Relaxed structures: Fm-3m Au(111) on Fm-3m K2S(111)

13 cells of Au(111) on 4 of K2S(111), with [4-1-3] along [10-1]; the film is strained by −0.6% and −0.6% in the plane and +0.9% along its normal. The learned potential PET-MAD placed the film on the substrate, for up to three pairs of terminations. DFT then relaxed up to 6 Å on each side of the interface, with the rest of the substrate held and the rest of the film rigid, and the same atoms of each slab alone.

The interface (Au65K40S20), relaxed in r2SCAN+rVV10:
125
Lattice="10.4163 0 0 -5.2082 9.0208 0 0 0 46.08" pbc="T T F"
K 2.608 1.509 7.091
K 7.816 1.509 7.091
K 0.003 6.019 7.091
K 5.212 6.019 7.091
S 0.006 3.012 8.143
S 5.214 3.012 8.143
S -2.598 7.523 8.143
S 2.61 7.523 8.143
K 0.011 0.009 9.223
K 5.219 0.009 9.223
K -2.593 4.52 9.223
K 2.615 4.52 9.223
K -0.004 3.005 11.343
K 5.204 3.005 11.343
K -2.608 7.516 11.343
K 2.6 7.516 11.343
S 0 0 12.385
S 5.208 0 12.385
S -2.604 4.51 12.385
S 2.604 4.51 12.385
K 2.604 1.503 13.448
K 7.812 1.503 13.448
K 0 6.014 13.448
K 5.208 6.014 13.448
K 0 0 15.575
K 5.208 0 15.575
K -2.604 4.51 15.575
K 2.604 4.51 15.575
S 2.604 1.503 16.638
S 7.812 1.503 16.638
S 0 6.014 16.638
S 5.208 6.014 16.638
K 0 3.007 17.701
K 5.208 3.007 17.701
K -2.604 7.517 17.701
K 2.604 7.517 17.701
K 2.604 1.503 19.827
K 7.812 1.503 19.827
K 0 6.014 19.827
K 5.208 6.014 19.827
S 0 3.007 20.89
S 5.208 3.007 20.89
S -2.604 7.517 20.89
S 2.604 7.517 20.89
K 0.001 0 21.964
K 5.208 0.002 21.962
K -2.601 4.511 21.971
K 2.606 4.51 21.96
K 0.014 3.014 24.139
K 5.223 3.016 24.139
K -2.595 7.522 24.14
K 2.614 7.518 24.128
S 0.008 0 25.143
S 5.218 0.014 25.138
S 2.615 4.517 25.129
S -2.585 4.517 25.168
K 7.834 1.494 26.238
K 2.618 1.517 26.255
K 0.011 6.043 26.258
K 5.211 6.011 26.266
Au -2.054 4.558 29.139
Au 4.762 1.087 29.193
Au -0.051 2.473 29.216
Au 2.761 3.178 29.239
Au 5.555 3.865 29.226
Au -1.253 7.341 29.244
Au 1.553 8.029 29.207
Au 4.356 8.721 29.165
Au 1.942 0.385 29.284
Au 0.756 5.237 29.307
Au 3.544 5.953 29.252
Au 6.375 6.64 29.293
Au 7.555 1.793 29.353
Au 7.964 0.123 31.671
Au 0.33 0.827 31.665
Au 3.155 1.523 31.665
Au 5.939 2.215 31.685
Au -1.647 2.929 31.676
Au 1.153 3.591 31.679
Au 3.953 4.307 31.671
Au 6.762 4.979 31.663
Au -0.87 5.686 31.662
Au 1.943 6.384 31.684
Au 4.752 7.08 31.667
Au -2.854 7.77 31.693
Au -0.049 8.466 31.661
Au 6.369 0.542 34.045
Au 9.173 1.236 34.045
Au 1.561 1.93 34.045
Au 4.366 2.624 34.045
Au 7.17 3.318 34.045
Au -0.442 4.012 34.045
Au 2.362 4.705 34.045
Au 5.167 5.399 34.045
Au -2.445 6.093 34.045
Au 0.359 6.787 34.045
Au 3.164 7.481 34.045
Au -4.448 8.175 34.045
Au -1.644 8.869 34.045
Au 1.967 0.309 36.441
Au 4.772 1.003 36.441
Au 7.576 1.697 36.441
Au -0.036 2.39 36.441
Au 2.768 3.084 36.441
Au 5.573 3.778 36.441
Au -2.039 4.472 36.441
Au 0.765 5.166 36.441
Au 3.57 5.86 36.441
Au 6.374 6.554 36.441
Au -1.238 7.248 36.441
Au 1.567 7.942 36.441
Au 4.371 8.636 36.441
Au 7.977 0.079 38.896
Au 0.365 0.773 38.896
Au 3.17 1.467 38.896
Au 5.974 2.161 38.896
Au -1.638 2.855 38.896
Au 1.167 3.549 38.896
Au 3.971 4.242 38.896
Au 6.775 4.936 38.896
Au -0.837 5.63 38.896
Au 1.968 6.324 38.896
Au 4.772 7.018 38.896
Au -2.84 7.712 38.896
Au -0.035 8.406 38.896

The strained slab of Fm-3m Au(111) alone (Au65), relaxed in r2SCAN+rVV10:
65
Lattice="10.4163 0 0 -5.2082 9.0208 0 0 0 23.04" pbc="T T F"
Au 1.953 0.436 6.733
Au 4.758 1.13 6.732
Au 7.562 1.824 6.732
Au -0.05 2.518 6.733
Au 2.755 3.211 6.733
Au 5.559 3.905 6.732
Au -2.053 4.599 6.732
Au 0.751 5.293 6.733
Au 3.556 5.987 6.732
Au 6.36 6.681 6.732
Au -1.252 7.375 6.733
Au 1.553 8.069 6.732
Au 4.357 8.763 6.732
Au 7.953 0.194 9.155
Au 0.341 0.888 9.155
Au 3.146 1.582 9.155
Au 5.95 2.276 9.155
Au -1.662 2.97 9.155
Au 1.143 3.664 9.155
Au 3.947 4.358 9.155
Au 6.751 5.052 9.155
Au -0.861 5.745 9.155
Au 1.944 6.439 9.155
Au 4.748 7.133 9.155
Au -2.864 7.827 9.155
Au -0.059 8.521 9.155
Au 6.357 0.624 11.524
Au 9.161 1.318 11.524
Au 1.549 2.012 11.524
Au 4.354 2.706 11.524
Au 7.158 3.4 11.524
Au -0.454 4.094 11.524
Au 2.351 4.788 11.524
Au 5.155 5.482 11.524
Au -2.457 6.175 11.524
Au 0.348 6.869 11.524
Au 3.152 7.563 11.524
Au -4.46 8.257 11.524
Au -1.655 8.951 11.524
Au 1.955 0.391 13.92
Au 4.76 1.085 13.92
Au 7.564 1.779 13.92
Au -0.048 2.473 13.92
Au 2.757 3.167 13.92
Au 5.561 3.861 13.92
Au -2.051 4.554 13.92
Au 0.753 5.248 13.92
Au 3.558 5.942 13.92
Au 6.362 6.636 13.92
Au -1.25 7.33 13.92
Au 1.555 8.024 13.92
Au 4.359 8.718 13.92
Au 7.965 0.161 16.375
Au 0.353 0.855 16.375
Au 3.158 1.549 16.375
Au 5.962 2.243 16.375
Au -1.65 2.937 16.375
Au 1.155 3.631 16.375
Au 3.959 4.325 16.375
Au 6.763 5.019 16.375
Au -0.848 5.713 16.375
Au 1.956 6.407 16.375
Au 4.76 7.1 16.375
Au -2.852 7.794 16.375
Au -0.047 8.488 16.375
